Relaxed structures from a DFT study of the reaction O-H* + MoO2Cl2 → O-MoO2Cl* + HCl (first ligand exchange) on hydroxylated monoclinic HfO2(-111), with 2.3 terminal OH and 2.3 bridging OH per nm²

They can include metastable forms and reference structures, such as a clean host or a free molecule. Learned potentials proposed many of the starting structures, and made any amorphous part.

A slab (Cl2H12Hf36MoO80), relaxed in r2SCAN+rVV10 with the first 45 atoms held:
131
Lattice="11.8704 0 0 -4.9449 11.0328 0 0 0 30" pbc="T T F"
H 5.751 0.775 6.004
H 0.148 4.439 6
H 6.411 8.122 6.001
O 6.536 0.742 6.556
O 0.933 4.409 6.553
O 7.196 8.091 6.554
H 7.313 2.317 6.789
H 1.708 5.995 6.787
H -3.897 9.674 6.787
O 7.827 3.063 7.194
O 2.221 6.74 7.193
O -3.384 10.418 7.194
O 10.59 0.437 7.717
O 4.985 4.115 7.717
O -0.62 7.793 7.717
O 4.18 0.523 7.891
O -1.425 4.201 7.891
O 4.84 7.878 7.891
O 1.743 1.992 8.309
Hf 9.5 2.307 8.263
O 8.008 5.67 8.308
Hf 3.895 5.984 8.263
O 2.403 9.348 8.307
Hf -1.71 9.662 8.263
Hf 6.26 0.164 8.485
O 8.253 0.694 8.528
Hf 3.756 2.563 8.468
Hf 0.655 3.841 8.484
O 2.648 4.372 8.528
Hf -1.849 6.241 8.467
Hf 6.92 7.519 8.484
O -2.957 8.05 8.527
Hf 4.416 9.918 8.467
Hf 0.508 0.409 8.787
Hf 6.774 4.087 8.787
Hf 1.168 7.764 8.787
O 5.817 2.115 9.188
O 0.213 5.793 9.187
O 6.478 9.47 9.187
O -0.555 2.245 9.378
O 5.71 5.923 9.378
O 0.105 9.6 9.378
O 8.502 3.201 9.729
O 2.897 6.879 9.728
O -2.708 10.556 9.728
O 3.7 2.761 10.436
O -1.907 6.456 10.437
O 4.366 10.114 10.43
O 6.612 0.164 10.794
O 1.003 3.83 10.793
O 7.283 7.504 10.796
O 0.202 0.295 10.938
O 6.468 3.967 10.94
O 0.862 7.661 10.947
Hf 5.481 1.979 11.293
Hf -0.125 5.673 11.317
Hf 6.167 9.321 11.293
Hf -0.272 2.28 11.541
Hf 6.003 5.956 11.549
O 4.218 0.417 11.612
O -1.389 4.089 11.599
O 4.892 7.763 11.617
Hf 0.384 9.644 11.59
O 9.609 1.681 11.664
Hf 8.515 3.507 11.742
O 4.024 5.347 11.665
Hf 2.911 7.156 11.738
O -1.576 9.044 11.707
Hf -2.699 10.855 11.755
Hf 8.37 0.111 11.958
Hf 2.748 3.798 11.981
Hf -2.827 7.462 12.017
O 1.751 1.802 12.344
O 8.022 5.466 12.347
O 2.457 9.145 12.314
O 7.221 1.947 12.549
O 1.634 5.638 12.502
O -3.959 9.307 12.512
O 5.215 10.362 12.83
O 4.557 2.979 12.868
O -1.072 6.654 12.876
O -0.325 2.517 13.574
O 5.958 6.18 13.584
O 0.458 9.977 13.615
O 8.798 3.514 13.888
O 3.205 7.203 13.91
O -2.417 10.936 13.941
O 2.402 3.685 14.048
O -3.23 7.282 14.102
O 3.095 11.01 14.068
Hf 2.183 9.032 14.418
Hf 1.441 1.704 14.503
Hf 7.721 5.351 14.51
Hf 7.59 1.933 14.698
O -0.02 5.056 14.742
O 6.255 8.732 14.706
Hf 4.486 3.239 14.824
Hf 1.975 5.59 14.813
Hf -3.614 9.276 14.787
Hf 5.176 10.559 14.788
O 5.63 1.366 14.945
Hf -1.164 6.864 14.912
O 0.232 0.089 15.002
O 6.523 3.74 15.034
O 0.914 7.471 14.97
Hf -1.271 3.475 15.054
Hf 5.006 7.146 15.051
O -1.54 8.897 15.114
Hf -0.688 10.862 15.129
O 9.575 1.574 15.447
O 4.048 5.241 15.402
O 3.238 1.756 15.501
O 3.946 9.043 15.54
O 9.485 5.27 15.587
O 0.376 2.689 16.092
O 6.673 6.382 16.1
O 1.13 9.805 16.18
H 0.914 3.436 16.501
H 7.214 7.115 16.504
O 1.682 4.844 16.68
O -3.847 8.632 16.683
O 7.387 1.281 16.874
H 6.786 0.521 16.971
O -0.57 7.257 17.103
H 8.245 1.04 17.245
H 2.408 4.908 17.305
Mo 0.754 8.371 17.331
H -3.113 8.731 17.3
O 2.2 7.497 17.363
Cl -1.292 10.606 17.546
Cl 0.796 9.014 19.501

A slab (Cl2H12Hf36MoO80), relaxed in r2SCAN+rVV10 with the first 45 atoms held:
131
Lattice="11.8704 0 0 -4.9449 11.0328 0 0 0 30" pbc="T T F"
H 5.751 0.775 6.004
H 0.148 4.439 6
H 6.411 8.122 6.001
O 6.536 0.742 6.556
O 0.933 4.409 6.553
O 7.196 8.091 6.554
H 7.313 2.317 6.789
H 1.708 5.995 6.787
H -3.897 9.674 6.787
O 7.827 3.063 7.194
O 2.221 6.74 7.193
O -3.384 10.418 7.194
O 10.59 0.437 7.717
O 4.985 4.115 7.717
O -0.62 7.793 7.717
O 4.18 0.523 7.891
O -1.425 4.201 7.891
O 4.84 7.878 7.891
O 1.743 1.992 8.309
Hf 9.5 2.307 8.263
O 8.008 5.67 8.308
Hf 3.895 5.984 8.263
O 2.403 9.348 8.307
Hf -1.71 9.662 8.263
Hf 6.26 0.164 8.485
O 8.253 0.694 8.528
Hf 3.756 2.563 8.468
Hf 0.655 3.841 8.484
O 2.648 4.372 8.528
Hf -1.849 6.241 8.467
Hf 6.92 7.519 8.484
O -2.957 8.05 8.527
Hf 4.416 9.918 8.467
Hf 0.508 0.409 8.787
Hf 6.774 4.087 8.787
Hf 1.168 7.764 8.787
O 5.817 2.115 9.188
O 0.213 5.793 9.187
O 6.478 9.47 9.187
O -0.555 2.245 9.378
O 5.71 5.923 9.378
O 0.105 9.6 9.378
O 8.502 3.201 9.729
O 2.897 6.879 9.728
O -2.708 10.556 9.728
O 3.694 2.764 10.428
O -1.914 6.449 10.436
O 4.366 10.121 10.437
O 6.606 0.137 10.787
O 1.008 3.816 10.787
O 7.289 7.516 10.803
O 0.213 0.286 10.947
O 6.475 3.987 10.937
O 0.862 7.668 10.94
Hf 5.49 1.976 11.287
Hf -0.122 5.658 11.303
Hf 6.158 9.33 11.297
Hf -0.265 2.27 11.539
Hf 5.999 5.968 11.538
O 4.219 0.413 11.627
O -1.379 4.076 11.609
O 4.882 7.777 11.59
Hf 0.385 9.637 11.589
O 9.631 1.664 11.663
Hf 8.514 3.481 11.746
O 4.026 5.376 11.68
Hf 2.898 7.187 11.748
O -1.594 9.03 11.688
Hf -2.689 10.838 11.756
Hf 8.357 0.115 11.979
Hf 2.755 3.819 11.968
Hf -2.825 7.453 12.02
O 1.79 1.776 12.361
O 8.042 5.468 12.368
O 2.414 9.165 12.364
O 7.229 1.937 12.478
O 1.631 5.651 12.476
O -3.977 9.301 12.571
O 4.558 3.032 12.812
O -1.069 6.639 12.852
O 5.215 10.327 12.866
O -0.276 2.5 13.566
O 6.017 6.302 13.564
O 0.333 9.887 13.632
O 8.81 3.447 13.876
O 3.212 7.222 13.912
O 2.408 3.707 14.044
O -2.368 10.843 13.982
O 3.097 11.031 14.077
O -3.117 7.359 14.163
Hf 1.486 1.691 14.488
Hf 7.736 5.329 14.483
Hf 2.099 9.048 14.505
O 5.611 1.431 14.739
O 0 5.025 14.741
Hf 7.603 1.92 14.81
Hf 4.508 3.286 14.761
Hf 2.004 5.625 14.81
Hf -3.62 9.307 14.8
Hf 5.148 10.574 14.821
Hf -1.091 6.771 14.889
O 6.301 8.772 14.901
O 0.26 0.094 15.014
Hf -1.268 3.419 15.026
O 6.527 3.782 14.957
Hf 4.997 7.152 15.04
O 0.899 7.438 14.95
Hf -0.582 10.959 15.152
O 4.091 5.266 15.341
O 9.686 1.546 15.432
O 3.282 1.802 15.445
O 9.49 5.186 15.499
O -1.46 8.896 15.602
O 3.929 9.024 15.554
O 0.45 2.704 16.093
O 6.685 6.332 16.095
O 1.145 10.11 16.071
H 0.979 3.406 16.523
H 7.257 6.976 16.547
H 1.646 10.801 16.568
O 7.321 1.41 16.745
O 1.81 5.268 16.765
O -3.596 8.673 16.829
O -1.149 6.85 17.072
H 8.074 1.42 17.34
H 1.06 5.607 17.263
H 7.629 8.929 17.495
Cl -1.735 11.004 17.523
Mo -1.467 8.489 17.616
O -0.006 8.856 18.339
Cl -2.684 8.249 19.549

A slab (Cl2H12Hf36MoO80), relaxed in r2SCAN+rVV10 with the first 45 atoms held:
131
Lattice="11.8704 0 0 -4.9449 11.0328 0 0 0 30" pbc="T T F"
H 5.751 0.775 6.004
H 0.148 4.439 6
H 6.411 8.122 6.001
O 6.536 0.742 6.556
O 0.933 4.409 6.553
O 7.196 8.091 6.554
H 7.313 2.317 6.789
H 1.708 5.995 6.787
H -3.897 9.674 6.787
O 7.827 3.063 7.194
O 2.221 6.74 7.193
O -3.384 10.418 7.194
O 10.59 0.437 7.717
O 4.985 4.115 7.717
O -0.62 7.793 7.717
O 4.18 0.523 7.891
O -1.425 4.201 7.891
O 4.84 7.878 7.891
O 1.743 1.992 8.309
Hf 9.5 2.307 8.263
O 8.008 5.67 8.308
Hf 3.895 5.984 8.263
O 2.403 9.348 8.307
Hf -1.71 9.662 8.263
Hf 6.26 0.164 8.485
O 8.253 0.694 8.528
Hf 3.756 2.563 8.468
Hf 0.655 3.841 8.484
O 2.648 4.372 8.528
Hf -1.849 6.241 8.467
Hf 6.92 7.519 8.484
O -2.957 8.05 8.527
Hf 4.416 9.918 8.467
Hf 0.508 0.409 8.787
Hf 6.774 4.087 8.787
Hf 1.168 7.764 8.787
O 5.817 2.115 9.188
O 0.213 5.793 9.187
O 6.478 9.47 9.187
O -0.555 2.245 9.378
O 5.71 5.923 9.378
O 0.105 9.6 9.378
O 8.502 3.201 9.729
O 2.897 6.879 9.728
O -2.708 10.556 9.728
O 3.698 2.776 10.439
O -1.902 6.43 10.429
O 4.358 10.117 10.436
O 6.609 0.155 10.794
O 1.018 3.825 10.797
O 7.271 7.517 10.791
O 0.202 0.292 10.939
O 6.469 3.981 10.947
O 0.862 7.65 10.936
Hf 5.482 1.994 11.319
Hf -0.098 5.643 11.291
Hf 6.14 9.335 11.291
Hf 0.387 9.634 11.54
O 4.217 0.412 11.601
Hf -0.265 2.279 11.552
O -1.375 4.087 11.622
Hf 5.992 5.962 11.582
O 4.88 7.771 11.614
O 9.626 1.672 11.668
Hf 8.514 3.481 11.744
O 4.03 5.364 11.703
O -1.603 9.037 11.662
Hf -2.696 10.863 11.74
Hf 2.907 7.177 11.753
Hf 8.352 0.122 11.985
Hf 2.781 3.782 12.018
Hf -2.843 7.464 11.956
O 8.055 5.465 12.326
O 2.412 9.155 12.343
O 1.754 1.789 12.352
O 7.237 1.96 12.515
O 1.649 5.628 12.512
O -3.99 9.307 12.54
O -1.045 6.692 12.819
O 4.539 2.977 12.88
O 5.214 10.34 12.864
O -0.311 2.507 13.588
O 6.056 6.288 13.609
O 0.337 9.87 13.571
O 8.797 3.528 13.926
O 3.196 7.253 13.936
O -2.416 10.868 13.886
O 2.383 3.604 14.105
O -3.176 7.341 14.055
O 3.061 11.031 14.054
Hf 7.774 5.356 14.448
Hf 1.449 1.672 14.514
Hf 2.105 9.058 14.504
O -0.004 5.054 14.702
Hf -3.62 9.289 14.692
O 5.587 1.379 14.761
Hf 7.584 1.911 14.833
Hf 1.992 5.594 14.784
Hf -1.084 6.897 14.773
Hf 5.143 10.589 14.822
Hf 4.442 3.177 14.917
O 6.283 8.726 14.897
O 0.256 0.06 15.041
O 6.521 3.787 15.046
O 0.904 7.439 15
Hf -1.265 3.477 15.054
O 4.08 5.217 15.128
Hf 4.937 7.186 15.099
Hf -0.612 10.821 15.052
O 9.657 1.55 15.39
O -1.632 8.932 15.439
O -2.304 5.4 15.504
O 3.901 9.093 15.523
O 3.217 1.587 15.585
O 0.399 2.707 16.102
O 1.027 10.025 16.086
O 6.74 6.192 16.182
H 0.94 3.442 16.503
H 1.575 10.78 16.49
O 7.29 1.083 16.676
O 1.753 4.949 16.68
H 7.501 7.699 16.81
O 8.024 8.535 16.822
O 4.905 3.601 17.154
H -2.985 8.343 17.212
H 8.011 1.099 17.309
H 2.482 5.004 17.307
Mo 6.13 4.82 17.399
Cl 8.228 3.773 17.589
Cl 4.346 6.819 17.561
O 6.164 5.164 19.034

A slab (Cl2H12Hf36MoO80), relaxed in r2SCAN+rVV10 with the first 45 atoms held:
131
Lattice="11.8704 0 0 -4.9449 11.0328 0 0 0 30" pbc="T T F"
H 5.751 0.775 6.004
H 0.148 4.439 6
H 6.411 8.122 6.001
O 6.536 0.742 6.556
O 0.933 4.409 6.553
O 7.196 8.091 6.554
H 7.313 2.317 6.789
H 1.708 5.995 6.787
H -3.897 9.674 6.787
O 7.827 3.063 7.194
O 2.221 6.74 7.193
O -3.384 10.418 7.194
O 10.59 0.437 7.717
O 4.985 4.115 7.717
O -0.62 7.793 7.717
O 4.18 0.523 7.891
O -1.425 4.201 7.891
O 4.84 7.878 7.891
O 1.743 1.992 8.309
Hf 9.5 2.307 8.263
O 8.008 5.67 8.308
Hf 3.895 5.984 8.263
O 2.403 9.348 8.307
Hf -1.71 9.662 8.263
Hf 6.26 0.164 8.485
O 8.253 0.694 8.528
Hf 3.756 2.563 8.468
Hf 0.655 3.841 8.484
O 2.648 4.372 8.528
Hf -1.849 6.241 8.467
Hf 6.92 7.519 8.484
O -2.957 8.05 8.527
Hf 4.416 9.918 8.467
Hf 0.508 0.409 8.787
Hf 6.774 4.087 8.787
Hf 1.168 7.764 8.787
O 5.817 2.116 9.188
O 0.213 5.793 9.187
O 6.478 9.47 9.187
O -0.556 2.245 9.378
O 5.71 5.923 9.378
O 0.104 9.6 9.378
O 8.502 3.201 9.728
O 2.897 6.879 9.728
O -2.708 10.556 9.728
O 3.697 2.76 10.438
O -1.908 6.451 10.434
O 4.364 10.113 10.43
O 6.611 0.162 10.795
O 1.005 3.825 10.792
O 7.279 7.504 10.791
O 0.204 0.298 10.937
O 6.468 3.968 10.94
O 0.862 7.66 10.946
Hf 5.48 1.98 11.294
Hf -0.117 5.665 11.305
Hf 6.165 9.323 11.292
Hf -0.272 2.276 11.543
Hf 5.998 5.955 11.55
O 4.221 0.414 11.618
O -1.386 4.089 11.6
O 4.89 7.765 11.62
Hf 0.386 9.643 11.594
O 9.609 1.681 11.663
Hf 8.516 3.507 11.74
O 4.022 5.349 11.667
Hf 2.907 7.157 11.741
O -1.575 9.041 11.705
Hf -2.696 10.854 11.757
Hf 8.369 0.11 11.96
Hf 2.748 3.799 11.989
Hf -2.838 7.468 12.001
O 8.023 5.469 12.345
O 2.452 9.144 12.323
O 1.758 1.797 12.355
O 7.222 1.95 12.543
O 1.631 5.637 12.497
O -3.959 9.311 12.504
O 5.219 10.366 12.825
O 4.557 2.985 12.867
O -1.071 6.656 12.857
O -0.319 2.513 13.574
O 5.96 6.188 13.583
O 0.445 9.956 13.627
O 8.8 3.513 13.884
O 3.193 7.199 13.92
O -2.398 10.913 13.956
O 2.407 3.688 14.059
O -3.219 7.295 14.086
O 3.096 11.013 14.064
Hf 2.172 9.023 14.435
Hf 1.452 1.698 14.508
Hf 7.722 5.354 14.505
Hf 7.593 1.935 14.694
O -0.013 5.05 14.739
O 6.268 8.734 14.703
Hf 4.487 3.24 14.825
Hf 1.975 5.598 14.838
Hf -3.604 9.271 14.799
Hf 5.183 10.561 14.782
O 5.628 1.374 14.926
Hf -1.146 6.861 14.851
O 0.242 0.09 14.999
Hf -1.269 3.47 15.047
O 6.527 3.746 15.024
O 0.889 7.46 15.008
Hf 5.007 7.152 15.053
O -1.521 8.873 15.194
Hf -0.669 10.859 15.155
O 9.582 1.576 15.441
O 4.057 5.243 15.405
O 3.243 1.749 15.509
O 3.963 9.045 15.52
O 9.495 5.278 15.563
O 0.383 2.692 16.094
O 6.682 6.389 16.096
O 1.222 9.907 16.166
H 0.916 3.432 16.513
H 7.215 7.121 16.508
O 1.689 4.876 16.708
O -3.862 8.664 16.7
H 6.809 0.532 16.928
O 7.378 1.325 16.87
H 8.233 1.108 17.26
H 2.415 4.942 17.334
O 2.341 7.623 17.349
H -3.129 8.757 17.318
Mo 0.967 8.61 17.511
Cl -1.213 10.628 17.592
Cl -0.773 7.057 17.706
O 1.189 9.325 19.009

A slab (ClH11Hf36MoO80), relaxed in r2SCAN+rVV10 with the first 45 atoms held:
129
Lattice="11.8704 0 0 -4.9449 11.0328 0 0 0 30" pbc="T T F"
H 5.751 0.775 6.004
H 0.148 4.439 6
H 6.411 8.122 6.001
O 6.536 0.742 6.556
O 0.933 4.409 6.553
O 7.196 8.091 6.554
H 7.313 2.317 6.789
H 1.708 5.995 6.787
H -3.897 9.674 6.787
O 7.827 3.063 7.194
O 2.221 6.74 7.193
O -3.384 10.418 7.194
O 10.59 0.437 7.717
O 4.985 4.115 7.717
O -0.62 7.793 7.717
O 4.18 0.523 7.891
O -1.425 4.201 7.891
O 4.84 7.878 7.891
O 1.743 1.992 8.309
Hf 9.5 2.307 8.263
O 8.008 5.67 8.308
Hf 3.895 5.984 8.263
O 2.403 9.348 8.307
Hf -1.71 9.662 8.263
Hf 6.26 0.164 8.485
O 8.253 0.694 8.528
Hf 3.756 2.563 8.468
Hf 0.655 3.841 8.484
O 2.648 4.372 8.528
Hf -1.849 6.241 8.467
Hf 6.92 7.519 8.484
O -2.957 8.05 8.527
Hf 4.416 9.918 8.467
Hf 0.508 0.409 8.787
Hf 6.774 4.087 8.787
Hf 1.168 7.764 8.787
O 5.817 2.115 9.188
O 0.213 5.793 9.187
O 6.478 9.47 9.187
O -0.555 2.245 9.378
O 5.71 5.923 9.378
O 0.105 9.6 9.378
O 8.502 3.201 9.729
O 2.897 6.879 9.728
O -2.708 10.556 9.728
O 3.698 2.763 10.43
O -1.908 6.447 10.436
O 4.365 10.123 10.436
O 6.609 0.144 10.793
O 1.007 3.824 10.782
O 7.283 7.513 10.801
O 0.21 0.293 10.943
O 6.471 3.979 10.936
O 0.86 7.661 10.945
Hf 5.495 1.978 11.292
Hf -0.115 5.655 11.299
Hf 6.148 9.334 11.292
Hf -0.266 2.276 11.542
Hf 5.997 5.959 11.544
O 4.222 0.414 11.614
O -1.382 4.084 11.604
O 4.885 7.771 11.602
Hf 0.386 9.636 11.593
O 9.63 1.67 11.677
Hf 8.513 3.483 11.749
O 4.025 5.367 11.674
Hf 2.9 7.18 11.749
O -1.595 9.033 11.697
Hf -2.684 10.859 11.75
Hf 8.356 0.116 11.986
Hf 2.758 3.808 11.969
Hf -2.834 7.452 11.999
O 1.777 1.794 12.35
O 8.035 5.461 12.355
O 2.428 9.158 12.352
O 7.232 1.946 12.496
O 1.631 5.638 12.488
O -3.974 9.313 12.541
O 4.556 3.015 12.832
O -1.07 6.647 12.86
O 5.21 10.33 12.859
O -0.276 2.544 13.567
O 5.999 6.248 13.577
O 0.358 9.891 13.622
O 8.805 3.493 13.906
O 3.216 7.199 13.906
O 2.425 3.693 14.048
O -2.376 10.892 13.951
O -3.188 7.325 14.111
O 3.094 11.027 14.08
Hf 1.477 1.706 14.498
Hf 7.743 5.336 14.49
Hf 2.108 9.042 14.497
Hf -3.625 9.313 14.703
O 5.598 1.417 14.773
Hf 7.595 1.922 14.818
Hf 4.498 3.255 14.79
O 0 5.044 14.757
Hf 1.99 5.609 14.801
O 6.291 8.756 14.847
Hf 5.148 10.571 14.819
Hf -1.099 6.825 14.856
O 0.909 7.434 14.95
O 0.246 0.103 14.955
Hf -1.261 3.444 15.043
O 6.515 3.779 14.982
Hf 4.994 7.153 15.035
Hf -0.598 10.916 15.172
O 9.678 1.555 15.414
O 4.069 5.269 15.406
O -1.573 8.86 15.392
O 3.26 1.767 15.519
O -2.363 5.273 15.55
O 3.93 9.012 15.552
O 0.426 2.701 16.093
O 6.672 6.339 16.113
O 1.159 10.058 16.077
H 0.941 3.449 16.501
H 7.18 6.967 16.644
H 1.651 10.769 16.554
O 7.332 1.377 16.749
O 1.719 4.993 16.716
O -3.698 9.022 16.849
O -1.301 10.686 17.204
H 8.105 1.37 17.318
H 2.49 4.959 17.289
Cl -0.845 7.105 17.637
Mo -2.057 9.127 17.569
O -2.315 9.15 19.231

A slab (ClH11Hf36MoO80), relaxed in r2SCAN+rVV10 with the first 45 atoms held:
129
Lattice="11.8704 0 0 -4.9449 11.0328 0 0 0 30" pbc="T T F"
H 5.751 0.775 6.004
H 0.148 4.439 6
H 6.411 8.122 6.001
O 6.536 0.742 6.556
O 0.933 4.409 6.553
O 7.196 8.091 6.554
H 7.313 2.317 6.789
H 1.708 5.995 6.787
H -3.897 9.674 6.787
O 7.827 3.063 7.194
O 2.221 6.74 7.193
O -3.384 10.418 7.194
O 10.59 0.437 7.717
O 4.985 4.115 7.717
O -0.62 7.793 7.717
O 4.18 0.523 7.891
O -1.425 4.201 7.891
O 4.84 7.878 7.891
O 1.743 1.992 8.309
Hf 9.5 2.307 8.263
O 8.008 5.67 8.308
Hf 3.895 5.984 8.263
O 2.403 9.348 8.307
Hf -1.71 9.662 8.263
Hf 6.26 0.164 8.485
O 8.253 0.694 8.528
Hf 3.756 2.563 8.468
Hf 0.655 3.841 8.484
O 2.648 4.372 8.528
Hf -1.849 6.241 8.467
Hf 6.92 7.519 8.484
O -2.957 8.05 8.527
Hf 4.416 9.918 8.467
Hf 0.508 0.409 8.787
Hf 6.774 4.087 8.787
Hf 1.168 7.764 8.787
O 5.817 2.115 9.188
O 0.213 5.793 9.187
O 6.478 9.47 9.187
O -0.555 2.245 9.378
O 5.71 5.923 9.378
O 0.105 9.6 9.378
O 8.502 3.201 9.729
O 2.897 6.879 9.728
O -2.708 10.556 9.728
O 3.699 2.768 10.43
O -1.908 6.447 10.438
O 4.365 10.121 10.435
O 6.61 0.144 10.792
O 1.005 3.829 10.783
O 7.286 7.515 10.806
O 0.21 0.292 10.945
O 6.469 3.979 10.935
O 0.859 7.659 10.947
Hf 5.495 1.98 11.292
Hf -0.118 5.659 11.309
Hf 6.146 9.331 11.289
Hf -0.266 2.279 11.542
Hf 5.999 5.96 11.543
O 4.222 0.417 11.6
O -1.383 4.082 11.609
O 4.884 7.771 11.601
Hf 0.385 9.636 11.59
O 9.629 1.668 11.674
Hf 8.513 3.481 11.75
O 4.025 5.366 11.675
Hf 2.9 7.177 11.749
O -1.598 9.037 11.706
Hf -2.68 10.87 11.745
Hf 8.356 0.116 11.985
Hf 2.756 3.807 11.97
Hf -2.82 7.44 12.011
O 1.772 1.808 12.34
O 2.429 9.155 12.349
O 8.033 5.457 12.355
O 7.231 1.945 12.496
O 1.631 5.634 12.495
O -3.974 9.312 12.545
O 4.551 3.01 12.836
O -1.071 6.641 12.875
O 5.215 10.332 12.86
O -0.28 2.531 13.572
O 5.996 6.246 13.575
O 0.365 9.911 13.616
O 8.804 3.487 13.905
O 3.212 7.196 13.907
O -2.388 10.933 13.928
O 2.424 3.684 14.058
O -3.195 7.307 14.124
O 3.098 11.028 14.077
Hf 1.479 1.71 14.5
Hf 7.743 5.334 14.493
Hf 2.108 9.039 14.492
Hf -3.644 9.326 14.652
O 5.597 1.421 14.768
Hf 7.592 1.923 14.815
Hf 4.496 3.249 14.796
O -0.004 5.041 14.762
Hf 1.986 5.609 14.804
Hf 5.14 10.57 14.821
Hf -1.102 6.807 14.91
O 6.283 8.757 14.85
O 0.248 0.099 14.983
O 6.509 3.779 14.983
Hf 4.993 7.146 15.034
O 0.905 7.435 14.962
Hf -1.265 3.434 15.051
Hf -0.597 10.918 15.167
O -1.605 8.93 15.274
O 9.673 1.552 15.423
O 4.066 5.266 15.407
O 3.262 1.751 15.551
O 9.503 5.245 15.567
O 3.926 9.012 15.551
O 0.425 2.7 16.099
O 6.667 6.337 16.112
O 1.178 10.068 16.058
H 0.939 3.452 16.504
H 1.665 10.777 16.542
H 7.194 6.996 16.587
O 7.326 1.385 16.75
O 1.719 4.985 16.716
O -3.633 8.81 16.794
O -1.1 7.356 17.122
O -1.235 10.462 17.196
H 8.104 1.38 17.313
H 2.49 4.953 17.287
Mo -1.962 8.856 17.402
Cl -2.274 8.8 19.649

A slab (ClH11Hf36MoO80), relaxed in r2SCAN+rVV10 with the first 45 atoms held:
129
Lattice="11.8704 0 0 -4.9449 11.0328 0 0 0 30" pbc="T T F"
H 5.751 0.775 6.004
H 0.148 4.439 6
H 6.411 8.122 6.001
O 6.536 0.742 6.556
O 0.933 4.409 6.553
O 7.196 8.091 6.554
H 7.313 2.317 6.789
H 1.708 5.995 6.787
H -3.897 9.674 6.787
O 7.827 3.063 7.194
O 2.221 6.74 7.193
O -3.384 10.418 7.194
O 10.59 0.437 7.717
O 4.985 4.115 7.717
O -0.62 7.793 7.717
O 4.18 0.523 7.891
O -1.425 4.201 7.891
O 4.84 7.878 7.891
O 1.743 1.992 8.309
Hf 9.5 2.307 8.263
O 8.008 5.67 8.308
Hf 3.895 5.984 8.263
O 2.403 9.348 8.307
Hf -1.71 9.662 8.263
Hf 6.26 0.164 8.485
O 8.253 0.694 8.528
Hf 3.756 2.563 8.468
Hf 0.655 3.841 8.484
O 2.648 4.372 8.528
Hf -1.849 6.241 8.467
Hf 6.92 7.519 8.484
O -2.957 8.05 8.527
Hf 4.416 9.918 8.467
Hf 0.508 0.409 8.787
Hf 6.774 4.087 8.787
Hf 1.168 7.764 8.787
O 5.817 2.115 9.188
O 0.213 5.793 9.187
O 6.478 9.47 9.187
O -0.555 2.245 9.378
O 5.71 5.923 9.378
O 0.105 9.6 9.378
O 8.502 3.201 9.729
O 2.897 6.879 9.728
O -2.708 10.556 9.728
O 3.699 2.777 10.432
O -1.908 6.445 10.436
O 4.368 10.126 10.435
O 6.611 0.147 10.791
O 1.008 3.826 10.784
O 7.286 7.516 10.804
O 0.212 0.292 10.946
O 6.468 3.979 10.936
O 0.859 7.66 10.947
Hf 5.493 1.983 11.292
Hf -0.114 5.655 11.304
Hf 6.145 9.331 11.289
Hf -0.265 2.278 11.543
Hf 5.998 5.961 11.545
O 4.22 0.417 11.59
O -1.381 4.08 11.606
O 4.882 7.771 11.592
Hf 0.387 9.639 11.588
O 9.632 1.668 11.677
Hf 8.513 3.481 11.748
O 4.027 5.366 11.685
O -1.596 9.034 11.709
Hf -2.679 10.867 11.744
Hf 2.899 7.177 11.75
Hf 8.357 0.118 11.984
Hf 2.754 3.809 11.984
Hf -2.823 7.438 12.004
O 1.776 1.806 12.343
O 2.431 9.159 12.344
O 8.033 5.455 12.353
O 7.231 1.947 12.496
O 1.631 5.634 12.492
O -3.974 9.311 12.547
O 4.542 3.002 12.843
O -1.077 6.624 12.865
O 5.218 10.329 12.863
O -0.272 2.534 13.578
O 6.01 6.273 13.572
O 0.373 9.932 13.609
O 8.814 3.487 13.902
O 3.219 7.211 13.909
O -2.382 10.929 13.926
O 8.05 0.001 14.076
O 2.409 3.682 14.082
O -3.188 7.31 14.118
Hf 1.493 1.702 14.494
Hf 7.743 5.336 14.49
Hf 2.115 9.047 14.485
Hf -3.641 9.323 14.654
O 5.606 1.418 14.78
Hf 7.598 1.924 14.818
Hf 4.498 3.247 14.802
O 0.003 5.042 14.798
Hf 2.006 5.631 14.82
Hf 5.146 10.571 14.823
Hf -1.101 6.811 14.887
O 0.892 7.452 14.899
O 6.291 8.759 14.866
O 0.256 0.099 14.988
Hf -1.266 3.44 15.044
O 6.517 3.776 14.971
Hf 4.995 7.145 15.044
Hf -0.588 10.917 15.169
O 4.088 5.245 15.343
O -1.595 8.925 15.274
O 9.684 1.557 15.428
O 3.932 9.019 15.549
O 3.263 1.739 15.555
O 9.502 5.248 15.564
O 0.434 2.692 16.118
O 6.671 6.33 16.112
O 1.18 10.06 16.061
H 1.67 10.766 16.546
H 0.965 3.371 16.571
H 7.197 6.98 16.599
O 7.338 1.379 16.751
O 1.843 5.386 16.792
O -3.605 8.78 16.798
O -1.042 7.34 17.111
O -1.227 10.447 17.204
H 8.116 1.374 17.313
H 1.087 5.729 17.277
Mo -1.931 8.833 17.395
Cl -2.231 8.748 19.644
